Relaxed structures from a DFT study of an O vacancy holding one H in amorphous In-Zn oxide (In:Zn = 2:1)

They can include metastable forms and reference structures, such as a clean host or a free molecule. Learned potentials proposed many of the starting structures, and made any amorphous part.

A periodic cell (HIn48O95Zn24, charge +1), relaxed in HSE06:
168
Lattice="13.0018 0 0 0 13.0018 0 0 0 13.0018" pbc="T T T"
O 3.928 4.039 0.151
O 6.772 5.221 0.233
In 8.832 4.718 0.285
O 4.719 7.329 0.401
Zn 12.571 3.904 0.627
Zn 2.646 2.743 0.725
O 7.807 2.858 0.874
In 5.707 3.38 1.064
O 2.279 6.23 1.127
O 4.311 1.646 1.248
O 9.842 12.295 1.191
Zn 0.373 6.716 1.277
In 3.021 8.254 1.434
O 10.918 3.172 1.484
Zn 5.992 6.375 1.624
In 10.81 1.156 1.716
O 4.709 9.572 1.731
O 12.118 10.571 1.69
In 7.832 12.433 1.721
O 0.091 0.791 1.786
Zn 10.062 10.348 1.752
Zn 4.611 11.478 1.882
O 12.754 5.15 2.097
O 9.21 5.154 2.307
O 1.065 8.175 2.526
O 10.416 8.517 2.466
O 3.119 12.435 2.581
O 2.335 3.097 2.721
O 4.989 4.871 2.695
O 8.734 1.093 2.764
In 2.955 5.223 2.782
O 7.037 7.481 2.794
Zn 12.521 12.195 2.811
O 6.122 12.29 2.881
O 6.307 2.61 3.012
In 8.355 3.193 2.999
In 12.313 9.09 3.15
In 3.518 1.384 3.238
Zn 0.656 2.021 3.227
In 11.161 4.507 3.213
In 9.07 7.08 3.253
O 3.773 7.476 3.316
O 8.927 11.139 3.432
In 5.505 8.735 3.563
O 11.359 0.528 3.757
Zn 6.298 0.967 3.942
O 0.232 10.914 4.065
In 2.18 11.705 4.228
O 9.97 3.15 4.382
O 12.724 3.285 4.412
In 9.445 12.945 4.368
O 1.732 0.801 4.488
In 5.617 3.943 4.507
In 1.993 7.929 4.468
O 7.605 4.388 4.611
O 2.912 9.826 4.614
O 2.221 5.765 4.668
O 10.473 5.923 4.659
O 4.702 1.854 4.935
In 6.284 11.17 4.867
O 9.149 8.213 5.013
O 12.771 8.342 5.056
Zn 9.332 10.103 5.058
O 7.394 0.087 5.271
In 0.896 4.533 5.59
In 11.368 2.227 5.665
O 4.413 11.945 5.678
O 5.652 7.921 5.838
In 9.188 4.547 5.936
Zn 11.301 7.194 5.895
O 10.897 10.992 5.906
In 12.865 10.267 6.065
O 9.85 0.881 6.21
O 5.146 4.891 6.248
H 5.387 8.74 6.273
O 7.687 10.286 6.303
In 7.722 8.039 6.424
O 2.681 8.064 6.548
O 1.553 11.619 6.462
Zn 4.53 0.689 6.56
In 1.454 0.853 6.558
O 1.753 2.995 6.583
In 3.299 10.352 6.595
In 4.092 6.557 6.654
O 12.981 5.983 6.77
O 10.946 3.862 6.965
O 12.431 0.958 7.141
In 7.899 1.075 7.104
O 8.095 6.042 7.079
In 10.867 12.415 7.402
O 8.017 3.201 7.487
O 10.573 7.67 7.626
O 0.214 9.217 7.792
O 6.007 0.501 7.862
O 3.019 1.043 7.932
In 1.153 7.353 7.89
In 6.438 4.872 7.962
O 2.694 5.581 8.037
O 4.527 10.232 8.228
Zn 7.994 10.713 8.189
O 8.901 12.473 8.218
In 2.788 3.428 8.305
In 12.058 4.987 8.396
O 7.871 8.591 8.437
O 5.274 6.918 8.466
O 4.963 3.5 8.701
In 9.057 6.822 8.912
O 11.485 11.175 8.947
Zn 12.496 1.889 9.005
Zn 5.399 11.857 8.983
In 11.557 8.869 9.06
O 0.421 3.61 9.151
In 5.753 1.806 9.536
In 9.002 3.563 9.48
O 10.346 5.217 9.54
O 2.354 8.076 9.512
O 10.636 2.034 9.627
O 12.721 6.799 9.602
In 6.147 8.686 9.581
O 7.623 5.257 9.7
Zn 3.284 9.768 9.703
Zn 9.391 0.529 9.761
In 3.638 6.433 9.753
O 6.857 10.831 9.812
O 7.79 1.815 9.888
In 2.603 0.63 10.037
O 0.487 0.563 10.07
In 0.178 11.454 10.074
O 2.289 11.348 10.153
O 4.679 0.154 10.299
O 2.782 2.803 10.317
O 10.112 8.005 10.383
O 12.85 9.435 10.699
O 4.591 8.992 10.902
Zn 1.063 4.021 11.036
O 4.846 5.45 11.016
Zn 4.298 3.611 11.246
O 2.093 5.822 11.217
In 1.08 7.689 11.164
In 11.218 6.279 11.323
O 7.095 7.842 11.307
Zn 6.674 5.929 11.382
O 8.923 12.81 11.422
Zn 11.036 2.678 11.55
Zn 7.45 11.516 11.59
O 5.716 2.273 11.734
O 9.199 3.375 11.668
O 12.08 4.394 11.765
In 7.847 1.717 12.084
In 8.933 8.543 12.1
O 2.541 0.359 12.219
In 2.449 11.17 12.308
O 0.291 11.643 12.258
Zn 10.428 12.105 12.362
In 4.748 0.451 12.534
O 11.366 0.975 12.511
Zn 3.583 5.881 12.641
O 9.574 6.544 12.594
O 10.366 10.065 12.604
In 0.459 0.757 12.656
O 12.569 7.481 12.66
In 5.593 9.156 12.743
O 0.99 2.823 12.763
O 1.887 9.189 12.802
In 12.454 9.688 12.801
O 7.504 10.039 12.892
O 4.44 11.376 12.859
O 6.828 13 12.949
